Relaxed structures from a DFT study of the 180° domain wall on (010) in polar orthorhombic (Pca21) ZrO2

They can include metastable forms and reference structures, such as a clean host or a free molecule. Learned potentials proposed many of the starting structures, and made any amorphous part.

The unit cell (ZrO2), relaxed in r2SCAN+rVV10:
{"group": "Pca2_1", "cell": {"a": 5.271, "b": 4.984, "c": 5.109}, "sites": [["O", "4a", 0.1304, 0.5731, 0.6325], ["O", "4a", 0.2341, 0.0414, 0.2486], ["Zr", "4a", 0.0321, 0.7684, 0.9989]]}

The unit cell (ZrO2), relaxed in LDA:
{"group": "Pca2_1", "cell": {"a": 5.213, "b": 4.941, "c": 5.058}, "sites": [["O", "4a", 0.1303, 0.5741, 0.633], ["O", "4a", 0.2359, 0.0427, 0.2474], ["Zr", "4a", 0.0327, 0.7691, 0.9995]]}

The unit cell (ZrO2), relaxed in HSE06:
{"group": "Pca2_1", "cell": {"a": 5.267, "b": 4.981, "c": 5.109}, "sites": [["O", "4a", 0.1338, 0.5686, 0.6373], ["O", "4a", 0.2307, 0.038, 0.2465], ["Zr", "4a", 0.032, 0.7674, 0.9962]]}

The unit cell (ZrO2), relaxed in r2SCAN:
{"group": "Pca2_1", "cell": {"a": 5.286, "b": 4.996, "c": 5.123}, "sites": [["O", "4a", 0.1322, 0.5705, 0.635], ["O", "4a", 0.2318, 0.0396, 0.2474], ["Zr", "4a", 0.0319, 0.7679, 0.9977]]}

The unit cell (ZrO2), relaxed in PBEsol:
{"group": "Pca2_1", "cell": {"a": 5.256, "b": 4.974, "c": 5.097}, "sites": [["O", "4a", 0.1311, 0.5725, 0.6339], ["O", "4a", 0.2339, 0.0414, 0.2472], ["Zr", "4a", 0.0325, 0.7686, 0.9989]]}
